Relaxed structures from a DFT study of these cases:
- MoO2Cl2 adsorbed on a full inhibitor layer of CF3COOH (bound by CF3COOH → C2O2F3* + ½ H2; 5.6 per nm²) on bare TiN(100)
- the reaction MoO2Cl2 → MoO2Cl* + Cl* at a full inhibitor layer of CF3COOH (bound by CF3COOH → C2O2F3* + ½ H2; 5.6 per nm²) on bare TiN(100)
- the reaction [C2F3O2]* + MoO2Cl2 → Cl* + [C2F3O2]MoO2Cl* at a full inhibitor layer of CF3COOH (bound by CF3COOH → C2O2F3* + ½ H2; 5.6 per nm²) on bare TiN(100)
- MoO2Cl2 adsorbed on a full inhibitor layer of CF3COOH (bound by CF3COOH → C2O2F3* + ½ H2; 5.6 per nm²), less one molecule per cell, on bare TiN(100)
- the reaction [C2F3O2]* + MoO2Cl2 → Cl* + [C2F3O2]MoO2Cl* at a full inhibitor layer of CF3COOH (bound by CF3COOH → C2O2F3* + ½ H2; 5.6 per nm²), less one molecule per cell, on bare TiN(100)

They can include metastable forms and reference structures, such as a clean host or a free molecule. Learned potentials proposed many of the starting structures, and made any amorphous part.

A slab (C18Cl2F27MoN80O20Ti80), relaxed in r2SCAN+rVV10 with the first 80 atoms held:
228
Lattice="13.3585 0 0 0 13.3585 0 0 0 27.5" pbc="T T F"
N 0 0 6
N 6.679 0 6
Ti 4.676 0.668 6
Ti 11.355 0.668 6
N 2.672 1.336 6
N 9.351 1.336 6
Ti 0.668 2.004 6
Ti 7.347 2.004 6
N 5.343 2.672 6
N 12.023 2.672 6
Ti 3.34 3.34 6
Ti 10.019 3.34 6
N 1.336 4.008 6
N 8.015 4.008 6
Ti 6.011 4.676 6
Ti 12.691 4.676 6
N 4.008 5.343 6
N 10.687 5.343 6
Ti 2.004 6.011 6
Ti 8.683 6.011 6
N 0 6.679 6
N 6.679 6.679 6
Ti 4.676 7.347 6
Ti 11.355 7.347 6
N 2.672 8.015 6
N 9.351 8.015 6
Ti 0.668 8.683 6
Ti 7.347 8.683 6
N 5.343 9.351 6
N 12.023 9.351 6
Ti 3.34 10.019 6
Ti 10.019 10.019 6
N 1.336 10.687 6
N 8.015 10.687 6
Ti 6.011 11.355 6
Ti 12.691 11.355 6
N 4.008 12.023 6
N 10.687 12.023 6
Ti 2.004 12.691 6
Ti 8.683 12.691 6
Ti 0 0 8.112
Ti 6.679 0 8.112
N 4.676 0.668 8.112
N 11.355 0.668 8.112
Ti 2.672 1.336 8.112
Ti 9.351 1.336 8.112
N 0.668 2.004 8.112
N 7.347 2.004 8.112
Ti 5.343 2.672 8.112
Ti 12.023 2.672 8.112
N 3.34 3.34 8.112
N 10.019 3.34 8.112
Ti 1.336 4.008 8.112
Ti 8.015 4.008 8.112
N 6.011 4.676 8.112
N 12.691 4.676 8.112
Ti 4.008 5.343 8.112
Ti 10.687 5.343 8.112
N 2.004 6.011 8.112
N 8.683 6.011 8.112
Ti 0 6.679 8.112
Ti 6.679 6.679 8.112
N 4.676 7.347 8.112
N 11.355 7.347 8.112
Ti 2.672 8.015 8.112
Ti 9.351 8.015 8.112
N 0.668 8.683 8.112
N 7.347 8.683 8.112
Ti 5.343 9.351 8.112
Ti 12.023 9.351 8.112
N 3.34 10.019 8.112
N 10.019 10.019 8.112
Ti 1.336 10.687 8.112
Ti 8.015 10.687 8.112
N 6.011 11.355 8.112
N 12.691 11.355 8.112
Ti 4.008 12.023 8.112
Ti 10.687 12.023 8.112
N 2.004 12.691 8.112
N 8.683 12.691 8.112
Ti 4.678 0.672 10.217
Ti 11.353 0.664 10.238
Ti 0.673 1.988 10.224
Ti 7.342 2.001 10.223
N 12.022 2.671 10.241
Ti 3.349 3.33 10.226
Ti 10.017 3.339 10.215
N 1.334 4.01 10.245
Ti 6.006 4.682 10.232
Ti 12.67 4.676 10.22
N 10.679 5.346 10.25
Ti 2.025 6.024 10.235
Ti 8.674 6.006 10.225
N 0.001 6.681 10.249
Ti 4.671 7.34 10.227
Ti 11.337 7.359 10.207
N 9.343 8.018 10.249
Ti 0.668 8.702 10.211
Ti 7.353 8.689 10.227
Ti 3.345 10.011 10.22
Ti 10.024 10.022 10.244
Ti 6.017 11.352 10.217
N 4.009 12.022 10.24
Ti 1.996 12.69 10.226
Ti 8.7 12.687 10.242
N 2.675 1.331 10.262
N 9.35 1.335 10.258
N 5.346 2.674 10.251
N 8.01 4.006 10.254
N 4.006 5.339 10.262
N 6.676 6.682 10.264
N 2.672 8.017 10.256
N 5.346 9.347 10.25
N 12.022 9.356 10.273
N 1.336 10.695 10.253
N 8.021 10.689 10.263
Ti 12.683 11.36 10.259
N 10.692 12.021 10.277
N 6.685 13.355 10.25
N 13.355 13.357 10.271
Ti 1.329 4.009 12.238
N 11.339 7.328 12.218
N 0.687 8.684 12.221
Ti 6.675 0.003 12.349
N 4.699 0.675 12.287
N 11.341 0.671 12.306
N 0.696 2.027 12.271
N 7.325 1.993 12.291
Ti 11.993 2.703 12.324
N 3.314 3.321 12.3
N 10.035 3.356 12.285
N 6.028 4.687 12.305
N 12.69 4.696 12.348
N 8.646 5.995 12.288
Ti 13.355 6.683 12.256
N 4.644 7.333 12.292
N 7.365 8.697 12.297
N 3.368 10.026 12.282
N 5.997 11.34 12.288
Ti 4.022 12.004 12.33
N 1.986 12.686 12.298
N 8.702 12.706 12.31
Ti 13.353 0.039 12.378
Ti 2.702 1.31 12.379
Ti 9.35 1.328 12.364
Ti 5.343 2.676 12.357
Ti 8.016 4.005 12.361
Ti 3.99 5.334 12.383
Ti 10.691 5.359 12.366
N 1.991 6.011 12.379
Ti 6.671 6.679 12.379
Ti 2.661 8.018 12.376
Ti 9.343 8.021 12.353
Ti 12.035 9.317 12.418
Ti 5.346 9.355 12.353
N 10.028 10.007 12.368
Ti 1.332 10.704 12.359
Ti 8.014 10.701 12.375
N 12.704 11.347 12.383
Ti 10.714 12.002 12.39
O 12.207 2.53 14.316
O 3.906 12.236 14.327
O 9.18 1.662 14.391
O 5.203 2.965 14.381
O 8.182 3.685 14.394
O 4.147 4.958 14.414
O 10.501 5.697 14.38
O 6.425 7.019 14.419
O 9.403 7.668 14.351
O 2.405 8.344 14.403
O 5.436 9.045 14.365
O 1.511 10.414 14.372
O 7.83 11.049 14.416
O 6.805 13.062 14.384
O 0.043 0.624 14.451
O 2.933 0.905 14.457
Cl 12.39 8.518 14.649
O 10.847 12.048 14.585
C 13.065 1.766 14.823
C 8.697 2.681 14.941
C 4.681 3.955 14.948
C 9.926 6.679 14.913
C 5.849 8.005 14.937
C 1.858 9.344 14.926
C 7.321 12.067 14.943
C 3.406 13.211 14.941
F 1.354 3.327 15.254
C 11.114 11.821 15.753
C 0.494 2.498 15.934
F 11.213 0.8 16.305
O 11.143 10.666 16.323
C 9.77 6.62 16.444
C 5.52 7.916 16.447
C 8.806 2.73 16.484
C 4.722 3.956 16.495
C 1.633 9.275 16.456
C 7.392 12.108 16.486
C 3.336 12.985 16.473
F 4.39 7.2 16.579
F 1.207 1.72 16.72
F 13.065 3.263 16.676
F 8.729 5.831 16.73
C 11.531 12.953 16.725
F 9.976 3.31 16.801
F 0.629 10.11 16.82
F 8.693 12.229 16.844
F 2.107 12.531 16.774
F 5.597 4.874 16.911
F 9.513 7.833 16.946
F 1.335 8.051 16.859
F 4.216 12.058 16.85
F 12.85 12.881 16.924
F 8.791 1.509 17.015
F 5.1 2.775 16.969
F 7.817 3.426 17.024
F 3.519 4.256 16.993
F 10.855 6.122 17.024
F 5.303 9.115 16.969
F 6.942 10.984 17.023
F 6.726 13.135 16.99
F 6.497 7.327 17.126
F 2.731 9.684 17.091
F 3.565 0.732 17.166
F 10.946 12.746 17.929
O 11.956 8.437 18.102
Mo 11.461 10.026 18.191
O 9.959 9.99 18.917
Cl 12.859 11.01 19.647

A slab (C18Cl2F27MoN80O20Ti80), relaxed in r2SCAN+rVV10 with the first 80 atoms held:
228
Lattice="13.3585 0 0 0 13.3585 0 0 0 27.5" pbc="T T F"
N 0 0 6
N 6.679 0 6
Ti 4.676 0.668 6
Ti 11.355 0.668 6
N 2.672 1.336 6
N 9.351 1.336 6
Ti 0.668 2.004 6
Ti 7.347 2.004 6
N 5.343 2.672 6
N 12.023 2.672 6
Ti 3.34 3.34 6
Ti 10.019 3.34 6
N 1.336 4.008 6
N 8.015 4.008 6
Ti 6.011 4.676 6
Ti 12.691 4.676 6
N 4.008 5.343 6
N 10.687 5.343 6
Ti 2.004 6.011 6
Ti 8.683 6.011 6
N 0 6.679 6
N 6.679 6.679 6
Ti 4.676 7.347 6
Ti 11.355 7.347 6
N 2.672 8.015 6
N 9.351 8.015 6
Ti 0.668 8.683 6
Ti 7.347 8.683 6
N 5.343 9.351 6
N 12.023 9.351 6
Ti 3.34 10.019 6
Ti 10.019 10.019 6
N 1.336 10.687 6
N 8.015 10.687 6
Ti 6.011 11.355 6
Ti 12.691 11.355 6
N 4.008 12.023 6
N 10.687 12.023 6
Ti 2.004 12.691 6
Ti 8.683 12.691 6
Ti 0 0 8.112
Ti 6.679 0 8.112
N 4.676 0.668 8.112
N 11.355 0.668 8.112
Ti 2.672 1.336 8.112
Ti 9.351 1.336 8.112
N 0.668 2.004 8.112
N 7.347 2.004 8.112
Ti 5.343 2.672 8.112
Ti 12.023 2.672 8.112
N 3.34 3.34 8.112
N 10.019 3.34 8.112
Ti 1.336 4.008 8.112
Ti 8.015 4.008 8.112
N 6.011 4.676 8.112
N 12.691 4.676 8.112
Ti 4.008 5.343 8.112
Ti 10.687 5.343 8.112
N 2.004 6.011 8.112
N 8.683 6.011 8.112
Ti 0 6.679 8.112
Ti 6.679 6.679 8.112
N 4.676 7.347 8.112
N 11.355 7.347 8.112
Ti 2.672 8.015 8.112
Ti 9.351 8.015 8.112
N 0.668 8.683 8.112
N 7.347 8.683 8.112
Ti 5.343 9.351 8.112
Ti 12.023 9.351 8.112
N 3.34 10.019 8.112
N 10.019 10.019 8.112
Ti 1.336 10.687 8.112
Ti 8.015 10.687 8.112
N 6.011 11.355 8.112
N 12.691 11.355 8.112
Ti 4.008 12.023 8.112
Ti 10.687 12.023 8.112
N 2.004 12.691 8.112
N 8.683 12.691 8.112
Ti 4.676 0.671 10.219
Ti 11.355 0.662 10.237
Ti 0.67 1.989 10.227
Ti 7.342 2 10.224
N 12.023 2.674 10.243
Ti 3.349 3.333 10.228
Ti 10.016 3.338 10.216
N 1.333 4.011 10.247
Ti 6.007 4.679 10.232
Ti 12.677 4.687 10.227
N 10.677 5.341 10.247
Ti 2.012 6.026 10.24
Ti 8.672 6.007 10.226
Ti 4.672 7.338 10.226
Ti 11.342 7.346 10.204
N 9.344 8.017 10.249
Ti 0.675 8.689 10.208
Ti 7.35 8.687 10.225
Ti 3.344 10.016 10.22
Ti 10.02 10.022 10.246
Ti 6.02 11.353 10.219
N 4.01 12.023 10.241
Ti 1.998 12.695 10.226
Ti 8.699 12.686 10.239
N 13.356 -0.001 10.27
N 2.674 1.335 10.264
N 9.351 1.333 10.256
N 5.345 2.673 10.253
N 8.01 4.005 10.257
N 4.004 5.34 10.263
N 0 6.682 10.27
N 6.675 6.681 10.264
N 2.676 8.016 10.251
N 5.346 9.348 10.25
N 12.024 9.354 10.273
N 1.337 10.694 10.251
N 8.021 10.688 10.26
Ti 12.688 11.364 10.261
N 10.693 12.018 10.274
N 6.684 13.356 10.251
Ti 1.324 4.02 12.239
N 11.315 7.328 12.199
N 0.704 8.701 12.203
N 4.698 0.675 12.291
N 11.343 0.668 12.306
N 0.695 2.029 12.279
N 7.326 1.99 12.292
Ti 11.997 2.695 12.328
N 3.312 3.324 12.302
N 10.035 3.351 12.285
N 6.026 4.686 12.308
N 8.642 5.995 12.288
Ti 13.342 6.705 12.349
N 4.648 7.333 12.291
N 7.366 8.695 12.295
Ti 12.041 9.308 12.347
N 3.371 10.031 12.279
N 5.998 11.341 12.289
Ti 4.02 12.01 12.332
N 1.986 12.686 12.296
N 8.703 12.702 12.305
Ti 6.678 0.001 12.351
Ti 13.351 0.035 12.381
Ti 2.696 1.318 12.381
Ti 9.353 1.325 12.36
Ti 5.341 2.673 12.359
Ti 8.013 3.998 12.365
N 12.689 4.7 12.358
Ti 3.996 5.33 12.382
Ti 10.687 5.353 12.359
N 1.988 6.016 12.384
Ti 6.671 6.682 12.38
Ti 2.668 8.016 12.366
Ti 9.348 8.02 12.358
Ti 5.347 9.358 12.351
N 10.031 10 12.374
Ti 1.333 10.698 12.36
Ti 8.019 10.698 12.371
N 12.707 11.341 12.389
Ti 10.715 11.992 12.383
O 12.2 2.514 14.322
O 3.894 12.243 14.33
O 9.194 1.643 14.383
O 5.2 2.965 14.383
O 8.18 3.658 14.4
O 4.148 4.96 14.412
O 10.459 5.65 14.367
O 6.433 7.025 14.421
O 9.454 7.67 14.359
O 2.484 8.346 14.39
O 5.446 9.051 14.363
O 1.482 10.368 14.371
O 7.841 11.041 14.407
O 6.816 13.054 14.388
O 0.021 0.598 14.452
O 2.921 0.914 14.455
O 10.852 12.001 14.549
Cl 12.668 7.985 14.564
C 13.032 1.731 14.846
C 8.702 2.655 14.941
C 4.685 3.96 14.948
C 9.915 6.642 14.909
C 5.855 8.012 14.937
C 1.888 9.314 14.917
C 7.336 12.058 14.941
C 3.398 13.222 14.942
F 1.308 3.257 15.434
C 11.163 11.698 15.689
C 0.405 2.414 16.023
O 11.255 10.506 16.172
F 11.239 0.646 16.363
C 9.701 6.538 16.43
C 5.521 7.924 16.447
C 1.681 9.243 16.448
C 8.82 2.685 16.484
C 4.742 3.975 16.494
C 7.425 12.087 16.483
C 3.337 13.005 16.475
F 8.627 5.769 16.645
F 4.4 7.192 16.577
C 11.576 12.782 16.712
F 1.063 1.591 16.816
F 12.939 3.153 16.753
F 9.978 3.286 16.801
F 0.601 10.004 16.787
F 8.732 12.172 16.827
F 2.131 12.491 16.773
F 5.654 4.87 16.886
F 1.483 8.013 16.882
F 4.262 12.127 16.862
F 12.896 12.71 16.891
F 8.839 1.455 16.995
F 5.088 2.789 16.979
F 7.818 3.347 17.043
F 3.557 4.321 17.005
F 10.746 5.989 17.035
F 9.458 7.739 16.964
F 5.283 9.122 16.963
F 6.952 10.969 17.015
F 6.789 13.124 17.004
F 6.502 7.353 17.136
F 2.732 9.761 17.077
F 3.506 0.768 17.16
O 12.012 8.248 17.944
F 11.01 12.503 17.913
Mo 11.559 9.847 18.057
O 10.045 9.832 18.756
Cl 12.925 10.752 19.599
